Relaxed structures from a DFT study of the Al adatom on Al-terminated θ-CuAl2(211)

They can include metastable forms and reference structures, such as a clean host or a free molecule. Learned potentials proposed many of the starting structures, and made any amorphous part.

The clean face (16 Al and 7 Cu atoms), relaxed in r2SCAN with the first 8 atoms held:
23
Lattice="4.8753 0 0 -1.3319 7.5683 0 0 0 23" pbc="T T F"
Cu -0.591 3.895 6.5
Al 1.842 0.424 6.713
Al 3.028 6.056 7.033
Al 1.847 3.463 7.138
Al 4.365 1.526 7.459
Cu 0.591 5.624 7.671
Cu 1.772 7.354 8.843
Al -0.671 3.884 9.055
Al 1.865 1.929 9.339
Al -0.655 6.952 9.432
Al 1.854 4.987 9.744
Cu 4.319 1.512 9.988
Cu 0.62 3.247 11.161
Al 1.707 7.354 11.368
Al 3.04 2.903 11.617
Al -0.644 5.434 11.578
Al 0.666 0.909 12.19
Cu 1.804 5.015 12.289
Cu 2.981 6.761 13.557
Al 3.065 1.368 13.814
Al 0.885 3.125 13.755
Al 0.514 6.465 13.883
Al 3.375 4.265 14.095

A slab (64 Al and 28 Cu atoms), relaxed in r2SCAN with the first 32 atoms held:
92
Lattice="11.0825 -7.5683 0 8.4187 7.5683 0 0 0 23" pbc="T T F"
Cu 5.617 -3.674 6.5
Cu 10.492 -3.674 6.5
Cu 15.367 -3.674 6.5
Cu 9.16 3.895 6.5
Al 1.842 0.424 6.713
Al 6.718 0.424 6.713
Al 11.593 0.424 6.713
Al 16.468 0.424 6.713
Al 4.36 -1.512 7.033
Al 9.235 -1.512 7.033
Al 14.111 -1.512 7.033
Al 7.904 6.056 7.033
Al 8.054 -4.106 7.138
Al 12.93 -4.106 7.138
Al 6.722 3.463 7.138
Al 11.598 3.463 7.138
Al 10.572 -6.042 7.459
Al 4.365 1.526 7.459
Al 9.24 1.526 7.459
Al 14.115 1.526 7.459
Cu 6.798 -1.944 7.671
Cu 11.673 -1.944 7.671
Cu 16.548 -1.944 7.671
Cu 10.341 5.624 7.671
Cu 3.104 -0.215 8.843
Cu 7.979 -0.215 8.843
Cu 12.854 -0.215 8.843
Cu 17.73 -0.215 8.843
Al 5.537 -3.685 9.055
Al 10.412 -3.685 9.055
Al 15.287 -3.685 9.055
Al 9.08 3.884 9.055
Al 12.948 -5.639 9.34
Al 6.741 1.929 9.34
Al 11.617 1.929 9.34
Al 16.492 1.929 9.34
Al 5.55 -0.619 9.434
Al 10.425 -0.619 9.434
Al 15.301 -0.619 9.434
Al 9.093 6.95 9.434
Al 8.066 -2.581 9.745
Al 12.941 -2.581 9.745
Al 6.734 4.987 9.745
Al 11.609 4.987 9.745
Cu 10.529 -6.057 9.988
Cu 4.322 1.512 9.988
Cu 9.197 1.512 9.988
Cu 14.073 1.511 9.988
Cu 6.832 -4.323 11.157
Cu 11.708 -4.323 11.157
Cu 5.5 3.245 11.157
Cu 10.376 3.245 11.157
Al 3.045 -0.22 11.361
Al 7.921 -0.22 11.361
Al 12.796 -0.22 11.361
Al 17.671 -0.22 11.361
Al 9.252 -4.667 11.611
Al 14.128 -4.667 11.611
Al 5.572 -2.141 11.573
Al 10.447 -2.141 11.573
Al 15.322 -2.141 11.573
Al 7.92 2.901 11.611
Al 12.796 2.901 11.611
Al 9.115 5.427 11.573
Al 11.754 -6.659 12.183
Al 5.547 0.91 12.183
Al 10.422 0.909 12.183
Al 15.297 0.909 12.183
Cu 8.021 -2.557 12.287
Cu 12.896 -2.557 12.287
Cu 6.689 5.012 12.287
Cu 11.564 5.012 12.287
Cu 4.32 -0.808 13.551
Cu 9.195 -0.809 13.551
Cu 14.071 -0.809 13.551
Cu 7.863 6.76 13.551
Al 7.1 -4.445 13.75
Al 11.976 -4.445 13.75
Al 5.769 3.123 13.75
Al 10.644 3.123 13.75
Al 9.272 -6.201 13.813
Al 3.065 1.367 13.813
Al 7.94 1.367 13.813
Al 12.816 1.367 13.813
Al 1.853 -1.104 13.876
Al 6.729 -1.104 13.876
Al 11.604 -1.104 13.876
Al 16.479 -1.104 13.876
Al 9.59 -3.311 14.09
Al 14.465 -3.311 14.09
Al 8.258 4.257 14.09
Al 13.133 4.257 14.09

A slab (65 Al and 28 Cu atoms), relaxed in r2SCAN with the first 32 atoms held:
93
Lattice="11.0825 -7.5683 0 8.4187 7.5683 0 0 0 23" pbc="T T F"
Cu 5.617 -3.674 6.5
Cu 10.492 -3.674 6.5
Cu 15.367 -3.674 6.5
Cu 9.16 3.895 6.5
Al 1.842 0.424 6.713
Al 6.718 0.424 6.713
Al 11.593 0.424 6.713
Al 16.468 0.424 6.713
Al 4.36 -1.512 7.033
Al 9.235 -1.512 7.033
Al 14.111 -1.512 7.033
Al 7.904 6.056 7.033
Al 8.054 -4.106 7.138
Al 12.93 -4.106 7.138
Al 6.722 3.463 7.138
Al 11.598 3.463 7.138
Al 10.572 -6.042 7.459
Al 4.365 1.526 7.459
Al 9.24 1.526 7.459
Al 14.115 1.526 7.459
Cu 6.798 -1.944 7.671
Cu 11.673 -1.944 7.671
Cu 16.548 -1.944 7.671
Cu 10.341 5.624 7.671
Cu 3.104 -0.215 8.843
Cu 7.979 -0.215 8.843
Cu 12.854 -0.215 8.843
Cu 17.73 -0.215 8.843
Al 5.537 -3.685 9.055
Al 10.412 -3.685 9.055
Al 15.287 -3.685 9.055
Al 9.08 3.884 9.055
Al 12.952 -5.636 9.329
Al 6.732 1.934 9.345
Al 11.617 1.937 9.341
Al 5.548 -0.617 9.429
Al 10.428 -0.615 9.438
Al 15.3 -0.621 9.438
Al 16.506 1.931 9.364
Al 9.094 6.949 9.432
Al 8.068 -2.588 9.738
Al 12.942 -2.584 9.742
Al 6.726 4.999 9.77
Al 11.606 4.996 9.756
Cu 10.522 -6.063 10.014
Cu 4.319 1.513 9.992
Cu 9.196 1.522 9.983
Cu 14.079 1.513 9.979
Cu 11.714 -4.324 11.13
Cu 6.849 -4.339 11.182
Cu 5.481 3.253 11.181
Cu 10.368 3.256 11.178
Al 3.05 -0.212 11.368
Al 7.917 -0.213 11.354
Al 12.802 -0.22 11.353
Al 17.678 -0.214 11.392
Al 14.114 -4.708 11.646
Al 10.445 -2.155 11.574
Al 5.581 -2.14 11.565
Al 15.315 -2.142 11.583
Al 7.908 2.911 11.601
Al 12.798 2.894 11.609
Al 9.118 5.444 11.591
Al 9.28 -4.713 11.716
Al 11.763 -6.66 12.177
Al 5.544 0.914 12.185
Al 10.438 0.909 12.156
Al 15.299 0.899 12.177
Cu 8.031 -2.556 12.262
Cu 12.89 -2.568 12.292
Cu 6.696 5.023 12.329
Cu 11.574 5.017 12.295
Cu 4.359 -0.822 13.528
Cu 9.191 -0.769 13.53
Cu 14.053 -0.809 13.543
Cu 7.883 6.737 13.619
Al 11.865 -4.383 13.724
Al 7.125 -4.454 13.777
Al 7.913 1.355 13.798
Al 12.827 1.362 13.809
Al 5.762 3.115 13.764
Al 10.687 3.111 13.766
Al 1.905 -1.18 13.929
Al 6.749 -1.142 13.884
Al 11.589 -1.111 13.878
Al 16.458 -1.052 13.868
Al 3.079 1.343 13.865
Al 9.318 -6.15 14.019
Al 14.465 -3.308 14.083
Al 8.272 4.168 14.075
Al 13.16 4.255 14.091
Al 9.532 -3.197 14.152
Al 11.716 -6.682 15.063

A slab (65 Al and 28 Cu atoms), relaxed in r2SCAN with the first 32 atoms held:
93
Lattice="11.0825 -7.5683 0 8.4187 7.5683 0 0 0 23" pbc="T T F"
Cu 5.617 -3.674 6.5
Cu 10.492 -3.674 6.5
Cu 15.367 -3.674 6.5
Cu 9.16 3.895 6.5
Al 1.842 0.424 6.713
Al 6.718 0.424 6.713
Al 11.593 0.424 6.713
Al 16.468 0.424 6.713
Al 4.36 -1.512 7.033
Al 9.235 -1.512 7.033
Al 14.111 -1.512 7.033
Al 7.904 6.056 7.033
Al 8.054 -4.106 7.138
Al 12.93 -4.106 7.138
Al 6.722 3.463 7.138
Al 11.598 3.463 7.138
Al 10.572 -6.042 7.459
Al 4.365 1.526 7.459
Al 9.24 1.526 7.459
Al 14.115 1.526 7.459
Cu 6.798 -1.944 7.671
Cu 11.673 -1.944 7.671
Cu 16.548 -1.944 7.671
Cu 10.341 5.624 7.671
Cu 3.104 -0.215 8.843
Cu 7.979 -0.215 8.843
Cu 12.854 -0.215 8.843
Cu 17.73 -0.215 8.843
Al 5.537 -3.685 9.055
Al 10.412 -3.685 9.055
Al 15.287 -3.685 9.055
Al 9.08 3.884 9.055
Al 6.748 1.941 9.337
Al 11.605 1.935 9.338
Al 16.498 1.924 9.334
Al 12.951 -5.638 9.355
Al 5.549 -0.616 9.423
Al 10.427 -0.613 9.425
Al 15.3 -0.616 9.427
Al 9.088 6.923 9.468
Al 8.072 -2.591 9.73
Al 11.602 4.981 9.749
Al 12.945 -2.579 9.758
Al 6.732 5.002 9.801
Cu 10.544 -6.055 9.994
Cu 4.316 1.512 9.985
Cu 9.19 1.512 9.996
Cu 14.069 1.522 9.969
Cu 5.514 3.248 11.14
Cu 6.835 -4.325 11.157
Cu 11.736 -4.314 11.194
Cu 10.353 3.251 11.166
Al 7.96 -0.257 11.346
Al 12.798 -0.21 11.347
Al 3.046 -0.236 11.364
Al 17.709 -0.227 11.388
Al 9.256 -4.686 11.602
Al 14.16 -4.645 11.628
Al 5.575 -2.152 11.56
Al 10.478 -2.142 11.558
Al 15.35 -2.097 11.584
Al 7.909 2.921 11.64
Al 12.786 2.904 11.586
Al 9.074 5.419 11.653
Al 5.578 0.809 12.087
Al 15.313 0.938 12.137
Al 11.785 -6.654 12.198
Al 10.431 0.909 12.178
Cu 8.051 -2.573 12.258
Cu 12.947 -2.549 12.335
Cu 11.548 4.999 12.295
Cu 6.625 5 12.444
Cu 4.357 -0.858 13.536
Cu 9.235 -0.858 13.533
Cu 14.045 -0.722 13.511
Cu 7.878 6.773 13.61
Al 7.173 -4.443 13.747
Al 5.801 2.89 13.682
Al 12.124 -4.464 13.806
Al 8.03 1.278 13.786
Al 3.212 1.365 13.819
Al 12.777 1.4 13.807
Al 10.606 3.128 13.75
Al 9.451 -6.087 13.854
Al 6.761 -1.163 13.869
Al 1.886 -1.062 13.886
Al 11.624 -1.094 13.887
Al 16.445 -0.811 13.909
Al 9.678 -3.312 14.057
Al 14.645 -3.188 14.118
Al 13.155 4.204 14.06
Al 8.241 4.213 14.256
Al 5.982 4.794 15.518

A slab (65 Al and 28 Cu atoms), relaxed in r2SCAN with the first 32 atoms held:
93
Lattice="11.0825 -7.5683 0 8.4187 7.5683 0 0 0 23" pbc="T T F"
Cu 5.617 -3.674 6.5
Cu 10.492 -3.674 6.5
Cu 15.367 -3.674 6.5
Cu 9.16 3.895 6.5
Al 1.842 0.424 6.713
Al 6.718 0.424 6.713
Al 11.593 0.424 6.713
Al 16.468 0.424 6.713
Al 4.36 -1.512 7.033
Al 9.235 -1.512 7.033
Al 14.111 -1.512 7.033
Al 7.904 6.056 7.033
Al 8.054 -4.106 7.138
Al 12.93 -4.106 7.138
Al 6.722 3.463 7.138
Al 11.598 3.463 7.138
Al 10.572 -6.042 7.459
Al 4.365 1.526 7.459
Al 9.24 1.526 7.459
Al 14.115 1.526 7.459
Cu 6.798 -1.944 7.671
Cu 11.673 -1.944 7.671
Cu 16.548 -1.944 7.671
Cu 10.341 5.624 7.671
Cu 3.104 -0.215 8.843
Cu 7.979 -0.215 8.843
Cu 12.854 -0.215 8.843
Cu 17.73 -0.215 8.843
Al 5.537 -3.685 9.055
Al 10.412 -3.685 9.055
Al 15.287 -3.685 9.055
Al 9.08 3.884 9.055
Al 12.954 -5.644 9.334
Al 11.623 1.941 9.337
Al 16.48 1.935 9.338
Al 10.425 -0.616 9.423
Al 15.302 -0.612 9.425
Al 6.744 1.931 9.355
Al 9.093 6.951 9.428
Al 5.544 -0.646 9.468
Al 8.059 -2.588 9.749
Al 12.946 -2.591 9.73
Al 6.738 4.99 9.758
Al 11.608 5.002 9.801
Cu 10.526 -6.047 9.969
Cu 4.337 1.514 9.994
Cu 9.192 1.512 9.986
Cu 14.066 1.512 9.996
Cu 10.39 3.248 11.139
Cu 6.809 -4.317 11.166
Cu 11.71 -4.324 11.158
Cu 5.529 3.254 11.194
Al 12.836 -0.256 11.346
Al 17.674 -0.21 11.347
Al 3.082 -0.227 11.387
Al 7.923 -0.237 11.364
Al 9.242 -4.665 11.585
Al 14.131 -4.685 11.602
Al 10.451 -2.152 11.56
Al 15.354 -2.141 11.558
Al 7.954 2.923 11.629
Al 12.784 2.922 11.64
Al 9.142 5.47 11.587
Al 5.531 -2.149 11.653
Al 11.769 -6.629 12.138
Al 10.453 0.809 12.088
Al 5.58 0.913 12.196
Al 15.306 0.91 12.178
Cu 8.005 -2.57 12.296
Cu 12.928 -2.571 12.257
Cu 6.74 5.019 12.336
Cu 11.5 5.001 12.443
Cu 9.234 -0.86 13.537
Cu 14.111 -0.857 13.533
Cu 7.838 6.846 13.512
Cu 4.336 -0.794 13.609
Al 12.053 -4.441 13.748
Al 10.674 2.892 13.68
Al 9.233 -6.169 13.807
Al 7.063 -4.441 13.751
Al 12.903 1.278 13.785
Al 8.089 1.363 13.819
Al 5.918 3.102 13.807
Al 11.638 -1.164 13.869
Al 6.762 -1.063 13.886
Al 16.5 -1.093 13.887
Al 1.82 -0.808 13.907
Al 3.249 1.483 13.854
Al 9.614 -3.367 14.059
Al 14.558 -3.31 14.055
Al 8.434 4.377 14.12
Al 13.117 4.213 14.255
Al 10.857 4.796 15.517

A slab (65 Al and 28 Cu atoms), relaxed in r2SCAN with the first 32 atoms held:
93
Lattice="11.0825 -7.5683 0 8.4187 7.5683 0 0 0 23" pbc="T T F"
Cu 5.617 -3.674 6.5
Cu 10.492 -3.674 6.5
Cu 15.367 -3.674 6.5
Cu 9.16 3.895 6.5
Al 1.842 0.424 6.713
Al 6.718 0.424 6.713
Al 11.593 0.424 6.713
Al 16.468 0.424 6.713
Al 4.36 -1.512 7.033
Al 9.235 -1.512 7.033
Al 14.111 -1.512 7.033
Al 7.904 6.056 7.033
Al 8.054 -4.106 7.138
Al 12.93 -4.106 7.138
Al 6.722 3.463 7.138
Al 11.598 3.463 7.138
Al 10.572 -6.042 7.459
Al 4.365 1.526 7.459
Al 9.24 1.526 7.459
Al 14.115 1.526 7.459
Cu 6.798 -1.944 7.671
Cu 11.673 -1.944 7.671
Cu 16.548 -1.944 7.671
Cu 10.341 5.624 7.671
Cu 3.104 -0.215 8.843
Cu 7.979 -0.215 8.843
Cu 12.854 -0.215 8.843
Cu 17.73 -0.215 8.843
Al 5.537 -3.685 9.055
Al 10.412 -3.685 9.055
Al 15.287 -3.685 9.055
Al 9.08 3.884 9.055
Al 11.606 1.912 9.307
Al 16.508 1.927 9.336
Al 12.975 -5.606 9.386
Al 5.545 -0.609 9.42
Al 10.423 -0.609 9.411
Al 15.305 -0.631 9.442
Al 6.715 1.942 9.356
Al 9.096 6.953 9.448
Al 8.069 -2.582 9.744
Al 11.611 4.966 9.709
Al 12.944 -2.583 9.764
Al 6.713 4.977 9.776
Cu 10.561 -6.045 10
Cu 4.294 1.504 10.036
Cu 9.174 1.506 9.979
Cu 14.088 1.523 9.951
Cu 10.353 3.227 11.11
Cu 6.834 -4.318 11.188
Cu 11.744 -4.328 11.247
Cu 5.481 3.22 11.19
Al 3.049 -0.284 11.372
Al 7.926 -0.229 11.364
Al 12.788 -0.163 11.353
Al 17.73 -0.246 11.359
Al 5.593 -2.16 11.53
Al 10.496 -2.102 11.544
Al 9.261 -4.67 11.592
Al 15.316 -2.167 11.591
Al 7.914 2.895 11.633
Al 12.78 2.854 11.553
Al 9.079 5.411 11.6
Al 14.165 -4.705 11.826
Al 15.368 0.932 12.075
Al 11.822 -6.689 12.219
Al 5.529 0.861 12.218
Al 10.379 0.914 12.168
Cu 11.561 4.938 12.211
Cu 8.086 -2.554 12.281
Cu 12.935 -2.51 12.297
Cu 6.618 4.986 12.366
Cu 4.377 -1.035 13.502
Cu 14.039 -0.55 13.518
Cu 9.228 -0.806 13.553
Cu 7.894 6.725 13.563
Al 7.305 -4.475 13.75
Al 10.515 3.171 13.694
Al 9.516 -6.15 13.83
Al 16.478 -0.908 13.839
Al 7.848 1.342 13.824
Al 12.601 1.423 13.827
Al 5.495 3.091 13.822
Al 12.233 -4.463 13.909
Al 6.764 -1.157 13.869
Al 11.646 -1.13 13.914
Al 3.154 1.016 13.938
Al 10.283 6.2 13.923
Al 9.789 -3.3 14.017
Al 13.219 4.099 13.987
Al 8.093 4.166 14.149
Al 14.418 -2.755 14.294
Al 3.391 2.761 15.753

A slab (65 Al and 28 Cu atoms), relaxed in r2SCAN with the first 32 atoms held:
93
Lattice="11.0825 -7.5683 0 8.4187 7.5683 0 0 0 23" pbc="T T F"
Cu 5.617 -3.674 6.5
Cu 10.492 -3.674 6.5
Cu 15.367 -3.674 6.5
Cu 9.16 3.895 6.5
Al 1.842 0.424 6.713
Al 6.718 0.424 6.713
Al 11.593 0.424 6.713
Al 16.468 0.424 6.713
Al 4.36 -1.512 7.033
Al 9.235 -1.512 7.033
Al 14.111 -1.512 7.033
Al 7.904 6.056 7.033
Al 8.054 -4.106 7.138
Al 12.93 -4.106 7.138
Al 6.722 3.463 7.138
Al 11.598 3.463 7.138
Al 10.572 -6.042 7.459
Al 4.365 1.526 7.459
Al 9.24 1.526 7.459
Al 14.115 1.526 7.459
Cu 6.798 -1.944 7.671
Cu 11.673 -1.944 7.671
Cu 16.548 -1.944 7.671
Cu 10.341 5.624 7.671
Cu 3.104 -0.215 8.843
Cu 7.979 -0.215 8.843
Cu 12.854 -0.215 8.843
Cu 17.73 -0.215 8.843
Al 5.537 -3.685 9.055
Al 10.412 -3.685 9.055
Al 15.287 -3.685 9.055
Al 9.08 3.884 9.055
Al 12.956 -5.627 9.337
Al 6.729 1.935 9.338
Al 11.622 1.924 9.334
Al 5.552 -0.612 9.424
Al 10.425 -0.617 9.428
Al 16.495 1.931 9.355
Al 9.092 6.952 9.423
Al 15.295 -0.646 9.468
Al 6.727 4.981 9.749
Al 11.615 4.977 9.73
Al 8.069 -2.578 9.758
Al 12.94 -2.567 9.801
Cu 10.523 -6.056 9.985
Cu 4.315 1.512 9.996
Cu 9.194 1.521 9.97
Cu 14.088 1.513 9.994
Cu 11.721 -4.321 11.14
Cu 6.861 -4.314 11.194
Cu 10.377 3.244 11.157
Cu 5.477 3.251 11.166
Al 3.085 -0.257 11.346
Al 7.924 -0.21 11.348
Al 12.833 -0.227 11.387
Al 17.672 -0.237 11.364
Al 9.285 -4.646 11.629
Al 14.116 -4.647 11.641
Al 5.603 -2.141 11.558
Al 10.474 -2.098 11.586
Al 7.91 2.903 11.585
Al 12.799 2.883 11.602
Al 9.118 5.416 11.56
Al 15.281 -2.149 11.653
Al 11.785 -6.76 12.087
Al 10.437 0.939 12.139
Al 5.555 0.909 12.178
Al 15.329 0.914 12.197
Cu 8.072 -2.549 12.335
Cu 6.672 4.999 12.296
Cu 11.596 4.996 12.257
Cu 12.831 -2.568 12.444
Cu 4.36 -0.858 13.533
Cu 9.17 -0.722 13.512
Cu 7.901 6.709 13.536
Cu 14.085 -0.795 13.609
Al 12.007 -4.678 13.681
Al 10.719 3.127 13.748
Al 9.419 -6.205 13.819
Al 7.25 -4.466 13.807
Al 3.153 1.278 13.786
Al 7.901 1.4 13.807
Al 5.731 3.128 13.75
Al 1.887 -1.164 13.869
Al 6.749 -1.093 13.887
Al 16.512 -1.063 13.886
Al 11.57 -0.811 13.908
Al 12.994 1.481 13.853
Al 9.767 -3.191 14.12
Al 8.28 4.202 14.059
Al 13.225 4.257 14.055
Al 14.448 -3.355 14.257
Al 12.188 -2.774 15.518
